Relaxed structures: Fm-3m CaF2(111) on Cm B4C(010)

6 cells of CaF2(111) on 2 of B4C(010), with [01-1] along [101]; the film is strained by +4.8% and −3.6% in the plane and −0.1% along its normal. The learned potential PET-MAD placed the film on the substrate, for up to three pairs of terminations. DFT then relaxed up to 6 Å on each side of the interface, with the rest of the substrate held and the rest of the film rigid, and the same atoms of each slab alone.

The interface (144 B, 36 C, 36 Ca and 72 F atoms), relaxed in r2SCAN+rVV10:
288
Lattice="0.8306 7.6664 0 -10.0826 0 0 0 0 50.4" pbc="T T F"
B -7.078 4.873 7.45
B -2.037 4.873 7.45
B -5.673 5.702 7.442
B -0.632 5.702 7.442
B -5.674 4.168 7.976
B -0.633 4.168 7.976
B -7.071 6.408 7.986
B -2.03 6.408 7.986
B -6.783 1.477 8.504
B -1.742 1.477 8.504
B -5.524 6.823 8.738
B -0.483 6.823 8.738
B -7.187 3.764 8.752
B -2.145 3.764 8.752
C -8.024 5.303 8.782
B -4.579 5.272 8.762
C -2.983 5.303 8.782
B 0.462 5.272 8.762
C -5.774 0.559 8.864
C -0.733 0.559 8.864
C -7.809 2.388 8.856
C -2.768 2.388 8.856
B -5.618 4.009 9.699
B -0.577 4.009 9.699
B -7.111 6.585 9.695
B -2.07 6.585 9.695
B -5 1.019 10.113
B 0.041 1.019 10.113
B -8.55 1.908 10.12
B -3.508 1.908 10.12
B -7.123 4.847 10.202
B -2.081 4.847 10.202
B -5.606 5.761 10.185
B -0.565 5.761 10.185
B -8.56 0.198 10.663
B -3.519 0.198 10.663
B -5.004 2.723 10.67
B 0.037 2.723 10.67
B -5.045 0.007 11.559
B -0.004 0.007 11.559
B -7.541 1.413 11.562
B -2.5 1.413 11.562
C -5.901 1.499 11.568
C -0.86 1.499 11.568
B -8.512 2.926 11.555
B -3.47 2.926 11.555
C -7.828 4.381 11.562
C -2.786 4.381 11.562
B -8.908 5.317 11.606
B -3.866 5.317 11.606
C -4.94 6.261 11.555
C 0.101 6.261 11.555
B -8.553 0.189 12.468
B -3.511 0.189 12.468
B -5.011 2.734 12.459
B 0.03 2.734 12.459
B -7.108 4.849 12.918
B -2.067 4.849 12.918
B -5.611 5.756 12.932
B -0.57 5.756 12.932
B -5.003 1.016 12.995
B 0.039 1.016 12.995
B -8.547 1.923 12.982
B -3.506 1.923 12.982
B -5.617 4.022 13.446
B -0.575 4.022 13.446
B -7.117 6.567 13.455
B -2.075 6.567 13.455
C -5.735 0.557 14.355
C -0.693 0.557 14.355
B -6.824 1.486 14.355
B -1.782 1.486 14.355
C -7.887 2.435 14.355
C -2.846 2.435 14.355
B -7.147 3.832 14.355
B -2.106 3.832 14.355
C -8.003 5.339 14.355
B -4.614 5.252 14.355
C -2.962 5.339 14.355
B 0.427 5.252 14.355
B -5.578 6.772 14.355
B -0.537 6.772 14.355
B -5.617 4.022 15.264
B -0.575 4.022 15.264
B -7.117 6.567 15.255
B -2.075 6.567 15.255
B -5.003 1.016 15.714
B 0.039 1.016 15.714
B -8.547 1.923 15.728
B -3.506 1.923 15.728
B -7.108 4.849 15.791
B -2.067 4.849 15.791
B -5.611 5.756 15.777
B -0.57 5.756 15.777
B -8.553 0.189 16.242
B -3.511 0.189 16.242
B -5.011 2.734 16.25
B 0.03 2.734 16.25
B -7.55 1.418 17.151
B -2.509 1.418 17.151
C -5.897 1.506 17.151
C -0.856 1.506 17.151
B -8.514 2.938 17.151
B -3.473 2.938 17.151
C -7.84 4.39 17.151
C -2.799 4.39 17.151
B -8.929 5.319 17.151
B -3.888 5.319 17.151
C -4.951 6.268 17.151
C 0.09 6.268 17.151
B -4.211 7.665 17.151
B 0.83 7.665 17.151
B -8.553 0.189 18.059
B -3.511 0.189 18.059
B -5.011 2.734 18.051
B 0.03 2.734 18.051
B -7.108 4.849 18.51
B -2.067 4.849 18.51
B -5.611 5.756 18.524
B -0.57 5.756 18.524
B -5.003 1.016 18.587
B 0.039 1.016 18.587
B -8.547 1.923 18.573
B -3.506 1.923 18.573
B -5.617 4.022 19.038
B -0.575 4.022 19.038
B -7.117 6.567 19.046
B -2.075 6.567 19.046
C -5.743 0.551 19.934
C -0.7 0.555 19.937
B -6.829 1.488 19.923
B -1.788 1.489 19.924
C -7.886 2.446 19.934
C -2.845 2.444 19.937
C -8.007 5.342 19.946
C -2.966 5.345 19.95
B -7.148 3.845 19.952
B -2.108 3.847 19.956
B -4.614 5.251 19.959
B 0.426 5.252 19.961
B -5.583 6.759 19.953
B -0.544 6.763 19.958
B -5.624 4.034 20.846
B -7.115 6.538 20.828
B -2.075 6.553 20.849
B -0.583 4.03 20.854
B -5.017 1.011 21.278
B 0.037 0.999 21.286
B -8.533 1.92 21.286
B -3.505 1.942 21.293
B -7.116 4.84 21.43
B -2.075 4.853 21.434
B -5.613 5.747 21.419
B -0.574 5.736 21.413
B -8.53 0.181 21.767
B -3.51 0.204 21.822
B -5.025 2.741 21.827
B 0.02 2.732 21.841
B -7.538 1.41 22.672
B -2.505 1.442 22.701
C -5.912 1.501 22.67
C -0.876 1.478 22.697
B -3.453 3 22.708
C -7.894 4.368 22.699
C -2.841 4.405 22.712
C 0.122 6.2 22.733
C -4.931 6.254 22.736
B -9.216 7.5 22.654
B -4.234 7.604 22.714
B -8.468 2.942 22.758
B -3.887 5.324 23.04
B -8.887 5.319 23.071
B -8.551 0.235 23.514
B -3.583 0.343 23.546
B 0.093 2.551 23.576
B -5.009 2.712 23.562
B 0.017 0.9 23.999
B -5.067 1.083 24.051
B -8.594 1.785 24.078
B -3.528 1.954 24.097
F -0.662 0.443 25.171
F -5.817 0.74 25.245
F -2.913 2.376 25.37
F -2.536 6.389 25.938
Ca -7.229 3.338 26.111
F -6.091 5.155 26.123
F -9.319 4.066 26.311
Ca -3.911 4.691 26.274
Ca -0.401 5.981 26.296
Ca -6.711 7.26 26.39
Ca -0.581 2.322 26.539
Ca -4 0.725 26.693
F -8.484 1.589 27.093
F -5.076 2.752 27.084
F -1.796 4.116 27.101
F -8.499 6.376 27.145
F -1.889 0.558 27.303
F -4.677 6.918 27.312
F -7.296 3.582 28.515
F -3.838 4.762 28.654
F -0.415 6.013 28.687
F -0.621 2.273 28.8
F -6.785 7.357 28.801
F -4.141 0.921 28.895
Ca -8.216 5.669 29.397
Ca -8.536 1.823 29.483
Ca -5.121 3.095 29.475
Ca -1.631 4.341 29.503
Ca -1.955 0.491 29.576
Ca -4.685 6.864 29.569
F -9.886 0.073 30.263
F -6.41 1.424 30.289
F -2.908 2.655 30.293
F -9.447 3.948 30.275
F -6.027 5.144 30.282
F -2.501 6.424 30.313
F -1.992 0.605 31.839
F -8.575 1.883 31.839
F -5.075 3.16 31.839
F -1.576 4.438 31.839
F -8.159 5.716 31.839
F -4.66 6.994 31.839
Ca -9.888 0.155 32.623
Ca -6.389 1.433 32.623
Ca -2.889 2.711 32.623
Ca -9.472 3.988 32.623
Ca -5.973 5.266 32.623
Ca -2.474 6.544 32.623
F -4.202 0.983 33.407
F -0.703 2.26 33.407
F -7.286 3.538 33.407
F -3.787 4.816 33.407
F -0.288 6.094 33.407
F -6.871 7.371 33.407
F -9.88 0.179 34.967
F -6.38 1.457 34.967
F -2.881 2.734 34.967
F -9.464 4.012 34.967
F -5.965 5.29 34.967
F -2.466 6.568 34.967
Ca -4.194 1.007 35.751
Ca -0.695 2.285 35.751
Ca -7.278 3.562 35.751
Ca -3.779 4.84 35.751
Ca -0.279 6.118 35.751
Ca -6.863 7.396 35.751
F -2.008 0.557 36.535
F -8.591 1.835 36.535
F -5.092 3.112 36.535
F -1.593 4.39 36.535
F -8.176 5.668 36.535
F -4.677 6.946 36.535
F -4.173 1.072 38.095
F -0.673 2.349 38.095
F -7.257 3.627 38.095
F -3.757 4.905 38.095
F -0.258 6.183 38.095
F -6.841 7.46 38.095
Ca -1.989 0.633 38.884
Ca -8.572 1.911 38.884
Ca -5.073 3.189 38.884
Ca -1.573 4.466 38.884
Ca -8.157 5.744 38.884
Ca -4.657 7.022 38.884
F -9.883 0.192 39.67
F -6.383 1.469 39.67
F -2.884 2.747 39.67
F -9.467 4.025 39.67
F -5.968 5.303 39.67
F -2.469 6.58 39.67
F -1.966 0.714 41.203
F -8.549 1.991 41.203
F -5.05 3.269 41.203
F -1.551 4.547 41.203
F -8.134 5.825 41.203
F -4.635 7.103 41.203
Ca -9.862 0.264 41.993
Ca -6.363 1.542 41.993
Ca -2.863 2.82 41.993
Ca -9.447 4.097 41.993
Ca -5.947 5.375 41.993
Ca -2.448 6.653 41.993
F -4.18 1.137 42.803
F -0.68 2.415 42.803
F -7.264 3.693 42.803
F -3.764 4.971 42.803
F -0.265 6.248 42.803
F -6.848 7.526 42.803

The strained slab of Fm-3m CaF2(111) alone (36 Ca and 72 F atoms), relaxed in r2SCAN+rVV10:
108
Lattice="0.8306 7.6664 0 -10.0826 0 0 0 0 30.24" pbc="T T F"
F -0.01 0.182 6.531
F -6.593 1.46 6.531
F -3.094 2.738 6.53
F 0.405 4.018 6.532
F -6.176 5.293 6.531
F -2.677 6.57 6.532
Ca -4.411 1.057 7.327
Ca -0.913 2.335 7.327
Ca -7.494 3.613 7.327
Ca -3.996 4.89 7.327
Ca -0.496 6.166 7.326
Ca -7.081 7.447 7.327
F -2.222 0.609 8.112
F -8.804 1.886 8.111
F -5.305 3.163 8.113
F -1.805 4.439 8.113
F -8.387 5.718 8.112
F -4.89 6.996 8.112
F -4.392 1.123 9.646
F -0.891 2.4 9.646
F -7.476 3.678 9.646
F -3.977 4.957 9.646
F -0.477 6.234 9.644
F -7.061 7.513 9.646
Ca -2.205 0.685 10.434
Ca -8.789 1.962 10.434
Ca -5.289 3.241 10.435
Ca -1.79 4.518 10.435
Ca -8.373 5.796 10.434
Ca -4.874 7.074 10.434
F -0.018 0.245 11.215
F -6.601 1.523 11.215
F -3.102 2.801 11.215
F 0.397 4.079 11.215
F -6.186 5.356 11.215
F -2.686 6.634 11.215
F -2.186 0.763 12.772
F -8.77 2.041 12.772
F -5.27 3.319 12.772
F -1.771 4.597 12.772
F -8.354 5.874 12.772
F -4.855 7.152 12.772
Ca 0 0.314 13.556
Ca -6.583 1.591 13.556
Ca -3.084 2.869 13.556
Ca 0.415 4.147 13.556
Ca -6.168 5.425 13.556
Ca -2.669 6.702 13.556
F -4.397 1.141 14.34
F -0.898 2.419 14.34
F -7.481 3.697 14.34
F -3.982 4.974 14.34
F -0.483 6.252 14.34
F -7.066 7.53 14.34
F 0.008 0.338 15.9
F -6.575 1.615 15.9
F -3.076 2.893 15.9
F 0.423 4.171 15.9
F -6.16 5.449 15.9
F -2.661 6.726 15.9
Ca -4.389 1.165 16.684
Ca -0.89 2.443 16.684
Ca -7.473 3.721 16.684
Ca -3.974 4.999 16.684
Ca -0.474 6.276 16.684
Ca -7.058 7.554 16.684
F -2.203 0.715 17.468
F -8.786 1.993 17.468
F -5.287 3.271 17.468
F -1.787 4.549 17.468
F -8.371 5.826 17.468
F -4.872 7.104 17.468
F -4.367 1.23 19.028
F -0.868 2.508 19.028
F -7.452 3.786 19.028
F -3.952 5.063 19.028
F -0.453 6.341 19.028
F -7.036 7.619 19.028
Ca -2.183 0.792 19.817
Ca -8.767 2.07 19.817
Ca -5.268 3.347 19.817
Ca -1.768 4.625 19.817
Ca -8.351 5.903 19.817
Ca -4.852 7.18 19.817
F 0.005 0.35 20.603
F -6.578 1.628 20.603
F -3.079 2.906 20.603
F 0.42 4.183 20.603
F -6.163 5.461 20.603
F -2.664 6.739 20.603
F -2.161 0.872 22.136
F -8.744 2.15 22.136
F -5.245 3.428 22.136
F -1.746 4.705 22.136
F -8.329 5.983 22.136
F -4.83 7.261 22.136
Ca 0.026 0.423 22.926
Ca -6.558 1.7 22.926
Ca -3.058 2.978 22.926
Ca 0.441 4.256 22.926
Ca -6.142 5.534 22.926
Ca -2.643 6.811 22.926
F -7.874 0.018 23.736
F -4.375 1.296 23.736
F -0.875 2.574 23.736
F -7.459 3.851 23.736
F -3.959 5.129 23.736
F -0.46 6.407 23.736

The interface (144 B, 36 C, 36 Ca and 72 F atoms), relaxed in r2SCAN+rVV10:
288
Lattice="0.8306 7.6664 0 -10.0826 0 0 0 0 50.4" pbc="T T F"
B -8.148 0.155 7.247
B -3.107 0.155 7.247
B -8.437 1.666 7.495
B -3.396 1.666 7.495
B -9.61 0.518 7.876
B -4.569 0.518 7.876
B -7.136 6.344 7.989
B -2.095 6.344 7.989
B -7.037 1.214 8.34
B -1.996 1.214 8.34
C -7.85 2.494 8.641
C -2.809 2.494 8.641
C -5.767 0.466 8.732
C -0.726 0.466 8.732
B -7.181 3.897 8.796
B -2.14 3.897 8.796
C -8.033 5.29 8.793
C -2.992 5.29 8.793
B -5.606 6.657 8.785
B -0.565 6.657 8.785
B -4.647 5.214 8.905
B 0.395 5.214 8.905
B -5.651 4.025 9.669
B -0.61 4.025 9.669
B -7.118 6.535 9.741
B -2.076 6.535 9.741
B -5.028 1.012 10.09
B 0.013 1.012 10.09
B -8.519 1.953 10.08
B -3.478 1.953 10.08
B -7.12 4.85 10.249
B -2.079 4.85 10.249
B -5.651 5.741 10.257
B -0.61 5.741 10.257
B -8.549 0.205 10.627
B -3.508 0.205 10.627
B -5.026 2.73 10.611
B 0.015 2.73 10.611
B -5.047 0.014 11.537
B -0.006 0.014 11.537
B -7.539 1.423 11.517
B -2.498 1.423 11.517
C -5.902 1.492 11.517
C -0.86 1.492 11.517
B -8.513 2.927 11.533
B -3.472 2.927 11.533
C -7.85 4.367 11.575
C -2.809 4.367 11.575
B -8.925 5.31 11.577
B -3.884 5.31 11.577
C -4.933 6.282 11.566
C 0.108 6.282 11.566
B -8.553 0.189 12.444
B -3.511 0.189 12.444
B -5.011 2.734 12.435
B 0.03 2.734 12.435
B -7.108 4.849 12.894
B -2.067 4.849 12.894
B -5.611 5.756 12.908
B -0.57 5.756 12.908
B -5.003 1.016 12.971
B 0.039 1.016 12.971
B -8.547 1.923 12.958
B -3.506 1.923 12.958
B -5.617 4.022 13.422
B -0.575 4.022 13.422
B -7.117 6.567 13.431
B -2.075 6.567 13.431
C -5.735 0.557 14.331
C -0.693 0.557 14.331
B -6.824 1.486 14.331
B -1.782 1.486 14.331
C -7.887 2.435 14.331
C -2.846 2.435 14.331
B -7.147 3.832 14.331
B -2.106 3.832 14.331
C -8.003 5.339 14.331
B -4.614 5.252 14.331
C -2.962 5.339 14.331
B 0.427 5.252 14.331
B -5.578 6.772 14.331
B -0.537 6.772 14.331
B -5.617 4.022 15.239
B -0.575 4.022 15.239
B -7.117 6.567 15.231
B -2.075 6.567 15.231
B -5.003 1.016 15.69
B 0.039 1.016 15.69
B -8.547 1.923 15.704
B -3.506 1.923 15.704
B -7.108 4.849 15.767
B -2.067 4.849 15.767
B -5.611 5.756 15.753
B -0.57 5.756 15.753
B -8.553 0.189 16.218
B -3.511 0.189 16.218
B -5.011 2.734 16.226
B 0.03 2.734 16.226
B -7.55 1.418 17.127
B -2.509 1.418 17.127
C -5.897 1.506 17.127
C -0.856 1.506 17.127
B -8.514 2.938 17.127
B -3.473 2.938 17.127
C -7.84 4.39 17.127
C -2.799 4.39 17.127
B -8.929 5.319 17.127
B -3.888 5.319 17.127
C -4.951 6.268 17.127
C 0.09 6.268 17.127
B -4.211 7.665 17.127
B 0.83 7.665 17.127
B -8.553 0.189 18.035
B -3.511 0.189 18.035
B -5.011 2.734 18.027
B 0.03 2.734 18.027
B -8.547 1.923 18.549
B -3.506 1.923 18.549
B -7.108 4.849 18.486
B -2.067 4.849 18.486
B -5.611 5.756 18.5
B -0.57 5.756 18.5
B -5.003 1.016 18.563
B 0.039 1.016 18.563
B -5.617 4.022 19.014
B -0.575 4.022 19.014
B -7.117 6.567 19.022
B -2.075 6.567 19.022
C -5.766 0.543 19.878
C -0.719 0.535 19.879
B -6.857 1.47 19.898
B -1.797 1.475 19.891
C -7.879 2.459 19.898
C -2.831 2.456 19.9
B -7.15 3.849 19.928
B -2.102 3.851 19.93
C -8.005 5.343 19.932
B -4.608 5.26 19.94
C -2.96 5.338 19.943
B 0.431 5.258 19.941
B -5.585 6.763 19.926
B -0.543 6.756 19.934
B -5.625 4.047 20.836
B -0.571 4.041 20.831
B -7.132 6.565 20.848
B -2.083 6.556 20.842
B -5.014 1.015 21.185
B 0.035 1.01 21.191
B -8.579 1.891 21.21
B -3.545 1.911 21.205
B -2.079 4.848 21.399
B -7.146 4.862 21.375
B -5.588 5.781 21.376
B -0.54 5.763 21.396
B -5.011 2.707 21.708
B 0.057 2.703 21.689
B -8.597 0.189 21.777
B -3.547 0.192 21.762
B -5.05 0.064 22.646
B -7.604 1.376 22.602
B -2.546 1.382 22.563
B -0.073 0.066 22.657
C -5.945 1.447 22.655
C -0.914 1.47 22.672
B -8.545 2.797 22.696
B -3.509 2.837 22.673
C -7.879 4.335 22.749
C -2.772 4.332 22.762
C -4.879 6.328 22.813
C 0.103 6.315 22.834
B -9.199 5.009 23.232
B -4.042 5.05 23.166
B -5.049 2.51 23.448
B -0.082 2.651 23.434
B -6.677 4.293 23.584
B -5.456 5.479 23.939
B -1.783 4.181 23.956
B -0.491 5.656 24.1
B -5.201 3.993 24.243
B -0.121 4.074 24.266
F -2.533 3.865 25.207
F -0.734 6.476 25.312
F -4.302 0.261 26.091
F -7.401 2.818 26.134
F -6.983 6.761 26.113
F -0.794 1.454 26.152
Ca -6.453 0.82 26.621
Ca -2.896 1.917 26.661
Ca -9.549 3.107 26.744
Ca -6.317 4.64 26.773
Ca -2.583 5.867 26.762
Ca -9.118 7.171 26.798
F -4.995 2.679 27.387
F -1.613 3.849 27.54
F -8.511 5.03 27.48
F -4.688 6.02 27.47
F -8.636 1.137 27.605
F -1.244 7.438 27.611
F -6.382 0.649 28.925
F -2.962 1.922 29.003
F -9.568 3.181 29.12
F -6.196 4.512 29.065
F -2.603 5.769 29.108
F -9.151 7.049 29.123
Ca -5.159 2.38 29.79
Ca -1.681 3.643 29.842
Ca -4.768 6.194 29.823
Ca -8.66 1.092 29.872
Ca -8.314 4.938 29.864
Ca -1.273 7.479 29.878
F -4.295 0.272 30.622
F -0.793 1.529 30.644
F -7.331 2.778 30.627
F -3.889 4.074 30.608
F -0.385 5.362 30.642
F -6.928 6.671 30.616
F -8.697 1.013 32.179
F -5.197 2.291 32.179
F -1.698 3.568 32.179
F -8.281 4.846 32.179
F -4.782 6.124 32.179
F -1.283 7.402 32.179
Ca -4.3 0.185 32.963
Ca -0.8 1.463 32.963
Ca -7.384 2.74 32.963
Ca -3.884 4.018 32.963
Ca -0.385 5.296 32.963
Ca -6.968 6.574 32.963
F -6.486 0.635 33.747
F -2.986 1.913 33.747
F -9.57 3.191 33.747
F -6.07 4.468 33.747
F -2.571 5.746 33.747
F -9.155 7.024 33.747
F -4.308 0.161 35.308
F -0.808 1.439 35.308
F -7.392 2.716 35.308
F -3.893 3.994 35.308
F -0.393 5.272 35.308
F -6.977 6.55 35.308
Ca -6.494 0.611 36.092
Ca -2.995 1.889 36.092
Ca -9.578 3.166 36.092
Ca -6.079 4.444 36.092
Ca -2.58 5.722 36.092
Ca -9.163 7 36.092
F -8.68 1.061 36.876
F -5.181 2.339 36.876
F -1.682 3.616 36.876
F -8.265 4.894 36.876
F -4.766 6.172 36.876
F -1.266 7.45 36.876
F -6.516 0.546 38.436
F -3.016 1.824 38.436
F -9.6 3.102 38.436
F -6.1 4.379 38.436
F -2.601 5.657 38.436
F -9.184 6.935 38.436
Ca -8.7 0.985 39.224
Ca -5.2 2.262 39.224
Ca -1.701 3.54 39.224
Ca -8.284 4.818 39.224
Ca -4.785 6.096 39.224
Ca -1.286 7.373 39.224
F -4.305 0.148 40.01
F -0.805 1.426 40.01
F -7.389 2.704 40.01
F -3.889 3.982 40.01
F -0.39 5.259 40.01
F -6.973 6.537 40.01
F -8.722 0.904 41.544
F -5.223 2.182 41.544
F -1.723 3.459 41.544
F -8.307 4.737 41.544
F -4.807 6.015 41.544
F -1.308 7.293 41.544
Ca -4.325 0.076 42.334
Ca -0.826 1.354 42.334
Ca -7.409 2.631 42.334
Ca -3.91 3.909 42.334
Ca -0.411 5.187 42.334
Ca -6.994 6.465 42.334
F -6.509 0.48 43.144
F -3.009 1.758 43.144
F -9.592 3.036 43.144
F -6.093 4.314 43.144
F -2.594 5.591 43.144
F -9.177 6.869 43.144
